Relaxed structures: I4/mcm CuAl2(101) on Cmce Ba5Sb4(001)

7 cells of CuAl2(101) on 2 of Ba5Sb4(001), with [13-1] along [1-10]; the film is strained by +4.6% and −4.0% in the plane and −0.2% along its normal. The learned potential PET-MAD placed the film on the substrate, for up to three pairs of terminations. DFT then relaxed up to 6 Å on each side of the interface, with the rest of the substrate held and the rest of the film rigid, and the same atoms of each slab alone.

The interface (98 Al, 50 Ba, 49 Cu and 40 Sb atoms), relaxed in r2SCAN+rVV10:
237
Lattice="4.5321 8.9062 0 -13.5963 8.9062 0 0 0 48" pbc="T T F"
Ba -3.225 2.75 6.911
Ba -7.755 6.173 6.903
Ba 1.31 6.173 6.903
Ba -7.758 11.656 6.911
Sb -10 8.916 7.292
Sb -0.936 8.916 7.292
Ba -13.474 8.912 8.148
Ba -4.41 8.912 8.148
Sb -0.19 3.468 8.166
Sb -4.724 5.451 8.161
Sb -4.722 12.374 8.166
Sb -9.257 14.357 8.161
Sb -7.951 8.909 9.317
Sb 1.113 8.909 9.317
Ba -1.652 6.309 9.742
Ba -10.721 11.508 9.748
Ba -1.657 11.508 9.748
Ba -6.184 15.215 9.742
Ba -1.565 2.565 11.267
Ba -6.095 6.341 11.265
Ba 2.969 6.341 11.265
Ba -6.097 11.471 11.267
Sb -12.573 8.906 11.707
Sb -3.509 8.906 11.707
Sb -4.532 3.538 12.737
Sb 0 5.368 12.737
Ba -9.064 8.906 12.737
Ba 0 8.906 12.737
Sb -9.064 12.444 12.737
Sb -4.532 14.274 12.737
Sb -5.556 8.906 13.766
Sb 3.509 8.906 13.766
Ba -2.992 6.304 14.248
Ba -12.056 11.509 14.248
Ba -2.992 11.509 14.248
Ba -7.524 15.21 14.248
Ba -2.992 2.603 15.779
Ba -7.524 6.304 15.779
Ba 1.54 6.304 15.779
Ba -7.524 11.509 15.779
Sb -10.088 8.906 16.261
Sb -1.024 8.906 16.261
Ba 0 0 17.29
Sb 0 3.538 17.29
Sb -4.532 5.368 17.29
Ba -4.532 8.906 17.29
Sb -4.532 12.444 17.29
Sb -9.064 14.274 17.29
Sb -8.041 8.906 18.32
Sb 1.024 8.906 18.32
Ba -1.54 6.304 18.801
Ba -10.605 11.509 18.801
Ba -1.54 11.509 18.801
Ba -6.072 15.21 18.801
Ba -1.54 2.603 20.332
Ba -6.072 6.304 20.332
Ba 2.992 6.304 20.332
Ba -6.072 11.509 20.332
Sb -12.573 8.906 20.814
Sb -3.509 8.906 20.814
Sb -4.532 3.538 21.843
Sb 0 5.368 21.843
Ba -9.064 8.906 21.843
Ba 0 8.906 21.843
Sb -9.064 12.444 21.843
Sb -4.532 14.274 21.843
Sb -5.556 8.906 22.873
Sb 3.509 8.906 22.873
Ba -7.511 15.289 23.176
Ba -3.002 11.336 23.348
Ba -2.983 6.439 23.398
Ba -11.924 11.541 23.507
Ba -7.284 6.198 24.744
Ba 1.56 6.601 24.722
Ba -7.402 11.261 24.668
Ba -2.752 2.589 24.836
Sb -10.022 8.838 25.044
Sb -1.149 8.933 25.033
Sb -9.294 13.981 25.943
Sb -4.394 12.159 26.414
Ba -13.117 8.86 26.526
Sb 0.325 3.444 26.887
Sb -4.189 5.421 26.969
Ba -6.21 14.786 27.08
Ba -4.598 8.835 27.235
Ba -0.807 6.569 27.529
Sb 1.77 9.252 27.484
Sb -8.068 7.899 27.618
Ba -1.154 11.317 27.578
Ba -9.769 11.17 27.922
Al -9.527 14.716 28.532
Al -5.271 11.943 29.055
Al -1.218 3.671 29.214
Al -5.661 5.679 29.338
Cu 1.153 3.265 29.473
Cu -3.488 4.381 29.466
Al -10.033 7.967 29.549
Al 3.383 8.258 29.472
Cu -7.894 16.212 29.623
Cu -8.004 6.132 29.655
Cu 0.901 8.311 29.709
Al -1.555 8.867 29.773
Cu -3.426 10.26 29.77
Cu -7.394 11.13 29.939
Al 1.762 5.854 30.03
Al -2.914 6.714 30.047
Al 1.566 10.788 29.966
Al -7.454 13.647 30.044
Al -7.205 8.639 30.139
Al -11.915 9.814 30.147
Al -2.891 12.649 30.239
Al -0.559 2.046 31.229
Al -4.997 3.321 31.206
Al -4.795 8.502 31.179
Al -0.413 7.032 31.287
Al -9.387 9.919 31.288
Al -5.081 13.832 31.262
Cu 0.119 4.546 31.371
Al -9.493 14.903 31.354
Cu -4.463 5.826 31.54
Cu -8.876 12.344 31.549
Cu -8.891 7.337 31.597
Cu 0.02 9.693 31.552
Cu -4.555 11.215 31.553
Cu -8.929 17.404 31.571
Al -11.313 12.21 31.716
Al -2.329 4.553 31.854
Al -6.873 5.978 31.945
Al 2.182 8.402 31.929
Al -6.833 16.118 31.952
Al -2.452 9.848 32.105
Al -6.886 11.031 32.274
Al -2.846 2.145 33.027
Al 1.714 5.908 32.974
Al -2.811 7.197 32.986
Al -11.891 9.892 33.038
Al -7.356 13.728 33.046
Al -7.32 8.539 33.083
Al -2.819 12.465 33.052
Cu -0.756 0.849 33.436
Cu -0.721 5.859 33.404
Cu -5.235 7.215 33.42
Cu -9.798 8.548 33.447
Cu -0.742 11.037 33.433
Cu -9.804 13.555 33.44
Cu -5.24 12.424 33.467
Al -0.07 3.366 33.661
Al -4.622 4.655 33.727
Al -0.092 8.456 33.735
Al -4.681 9.8 33.704
Al -9.172 6.033 33.757
Al -9.197 11.09 33.765
Al -9.163 16.151 33.767
Al -2.251 4.674 34.987
Al -6.783 5.946 34.987
Al 2.281 8.491 34.987
Al -2.251 9.763 34.987
Al -6.783 11.035 34.987
Al -11.316 12.308 34.987
Al -6.783 16.125 34.987
Cu -1.63 2.131 35.283
Cu 2.902 5.948 35.283
Cu -1.63 7.221 35.283
Cu -6.162 8.493 35.283
Cu -10.694 9.765 35.283
Cu -1.63 12.31 35.283
Cu -6.162 13.582 35.283
Al 0.448 5.876 35.674
Al -4.085 7.148 35.674
Al -8.617 8.421 35.674
Al -13.149 9.693 35.674
Al 0.447 10.965 35.674
Al -4.085 12.238 35.674
Al -8.617 13.51 35.674
Al -0.042 3.442 36.753
Al -4.574 4.714 36.753
Al -9.107 5.987 36.753
Al -0.042 8.531 36.753
Al -4.574 9.804 36.753
Al -9.107 11.076 36.753
Al -9.107 16.165 36.753
Cu -2.491 3.405 37.14
Cu -7.023 4.678 37.14
Cu 2.041 7.222 37.14
Cu -2.491 8.494 37.14
Cu -7.023 9.767 37.14
Cu -11.555 11.039 37.14
Cu -7.023 14.856 37.14
Al -1.847 5.939 37.455
Al -6.379 7.212 37.455
Al -10.911 8.484 37.455
Al 2.685 9.756 37.455
Al -1.847 11.029 37.455
Al -6.379 12.301 37.455
Al -10.911 13.573 37.455
Al 0.56 5.965 38.714
Al -3.972 7.237 38.714
Al -8.504 8.51 38.714
Al -13.036 9.782 38.714
Al 0.56 11.054 38.714
Al -3.972 12.327 38.714
Al -8.504 13.599 38.714
Cu 1.119 3.437 38.987
Cu -3.413 4.709 38.987
Cu -7.945 5.981 38.987
Cu 1.119 8.526 38.987
Cu -3.413 9.798 38.987
Cu -7.945 11.07 38.987
Cu -7.945 16.16 38.987
Al -1.33 3.432 39.391
Al -5.862 4.704 39.391
Al 3.202 7.249 39.391
Al -1.33 8.521 39.391
Al -5.862 9.794 39.391
Al -10.394 11.066 39.391
Al -5.862 14.883 39.391
Al -1.86 6.026 40.442
Al -6.393 7.298 40.442
Al -10.925 8.57 40.442
Al 2.672 9.842 40.442
Al -1.86 11.115 40.442
Al -6.393 12.387 40.442
Al -10.925 13.659 40.442
Cu 0.238 4.786 40.934
Cu -4.294 6.059 40.934
Cu -8.826 7.331 40.934
Cu 0.238 9.876 40.934
Cu -4.294 11.148 40.934
Cu -8.826 12.42 40.934
Cu -8.826 17.509 40.934
Al 0.457 2.229 41.14
Al -4.075 3.501 41.14
Al 0.457 7.318 41.14
Al -4.075 8.59 41.14
Al -8.607 9.863 41.14
Al -4.075 13.68 41.14
Al -8.607 14.952 41.14

The strained slab of I4/mcm CuAl2(101) alone (98 Al and 49 Cu atoms), relaxed in r2SCAN+rVV10:
147
Lattice="4.5321 8.9062 0 -13.5963 8.9062 0 0 0 25.6" pbc="T T F"
Al -1.162 4.261 6.902
Al -5.694 5.535 6.903
Al -10.225 6.809 6.903
Al 3.37 8.077 6.902
Al -1.162 9.349 6.902
Al -5.695 10.616 6.902
Al -10.226 11.893 6.903
Cu 1.067 3.419 7.202
Cu -3.465 4.691 7.202
Cu -7.998 5.963 7.202
Cu 1.067 8.508 7.202
Cu -3.465 9.78 7.203
Cu -7.997 11.054 7.202
Cu -7.997 16.142 7.202
Al -2.938 2.123 7.489
Al 1.594 5.94 7.489
Al -2.938 7.212 7.489
Al -7.471 8.482 7.489
Al -12.002 9.756 7.489
Al -2.938 12.303 7.49
Al -7.47 13.576 7.489
Al -0.515 2.171 8.723
Al -5.048 3.444 8.723
Al -0.516 7.26 8.723
Al -5.048 8.532 8.723
Al -9.579 9.805 8.723
Al -5.048 13.623 8.723
Al -9.58 14.895 8.723
Cu 0.093 4.741 9.076
Cu -4.439 6.013 9.076
Cu -8.971 7.285 9.077
Cu 0.093 9.83 9.076
Cu -4.439 11.102 9.075
Cu -8.971 12.375 9.076
Cu -8.971 17.464 9.076
Al -2.354 4.714 9.448
Al -6.886 5.986 9.448
Al 2.178 8.531 9.448
Al -2.354 9.803 9.449
Al -6.886 11.076 9.448
Al -11.418 12.348 9.448
Al -6.886 16.164 9.448
Al -2.847 2.257 10.531
Al 1.685 6.074 10.531
Al -2.847 7.346 10.531
Al -7.379 8.618 10.531
Al -11.911 9.89 10.531
Al -2.847 12.435 10.531
Al -7.379 13.707 10.531
Cu -0.761 0.926 10.942
Cu -0.761 6.016 10.942
Cu -5.294 7.288 10.942
Cu -9.826 8.56 10.942
Cu -0.762 11.105 10.942
Cu -5.294 12.377 10.942
Cu -9.826 13.649 10.942
Al -0.136 3.465 11.219
Al -4.668 4.737 11.219
Al -0.136 8.554 11.219
Al -4.669 9.826 11.219
Al -9.201 11.099 11.219
Al -4.669 14.915 11.219
Al -9.201 16.188 11.219
Al -2.283 4.734 12.483
Al -6.815 6.006 12.483
Al 2.249 8.55 12.483
Al -2.283 9.823 12.483
Al -6.815 11.095 12.483
Al -11.347 12.367 12.483
Al -6.815 16.184 12.483
Cu -1.662 2.191 12.779
Cu 2.871 6.008 12.779
Cu -1.661 7.28 12.779
Cu -6.194 8.553 12.779
Cu -10.726 9.825 12.779
Cu -1.661 12.37 12.779
Cu -6.194 13.642 12.779
Al 0.416 0.846 13.17
Al 0.416 5.936 13.17
Al -4.116 7.208 13.17
Al -8.648 8.48 13.17
Al 0.416 11.025 13.17
Al -4.116 12.297 13.17
Al -8.648 13.57 13.17
Al -0.074 3.502 14.249
Al -4.606 4.774 14.249
Al -9.138 6.046 14.249
Al -0.074 8.591 14.249
Al -4.606 9.863 14.249
Al -9.138 11.136 14.249
Al -9.138 16.225 14.249
Cu -2.522 3.465 14.636
Cu -7.054 4.737 14.636
Cu 2.01 7.282 14.636
Cu -2.522 8.554 14.636
Cu -7.054 9.826 14.636
Cu -11.586 11.099 14.636
Cu -7.054 14.916 14.636
Al -1.878 5.999 14.951
Al -6.41 7.271 14.951
Al -10.943 8.544 14.951
Al 2.654 9.816 14.951
Al -1.878 11.088 14.951
Al -6.41 12.361 14.951
Al -10.943 13.633 14.951
Al 0.529 6.025 16.209
Al -4.003 7.297 16.209
Al -8.535 8.569 16.209
Al -13.067 9.842 16.209
Al 0.529 11.114 16.209
Al -4.003 12.386 16.209
Al -8.535 13.659 16.209
Cu 1.088 3.496 16.483
Cu -3.445 4.769 16.483
Cu -7.977 6.041 16.483
Cu 1.088 8.586 16.483
Cu -3.445 9.858 16.483
Cu -7.977 11.13 16.483
Cu -7.977 16.22 16.483
Al -1.361 3.492 16.887
Al -5.893 4.764 16.887
Al 3.171 7.309 16.887
Al -1.361 8.581 16.887
Al -5.893 9.853 16.887
Al -10.426 11.126 16.887
Al -5.893 14.942 16.887
Al -1.892 6.085 17.937
Al -6.424 7.358 17.937
Al -10.956 8.63 17.937
Al 2.64 9.902 17.937
Al -1.892 11.175 17.937
Al -6.424 12.447 17.937
Al -10.956 13.719 17.937
Cu 0.207 4.846 18.43
Cu -4.325 6.118 18.43
Cu -8.857 7.391 18.43
Cu 0.207 9.935 18.43
Cu -4.325 11.208 18.43
Cu -8.857 12.48 18.43
Cu -8.857 17.569 18.43
Al 0.425 2.288 18.636
Al -4.107 3.561 18.636
Al 0.425 7.378 18.636
Al -4.107 8.65 18.636
Al -8.639 9.922 18.636
Al -4.107 13.739 18.636
Al -8.639 15.011 18.636
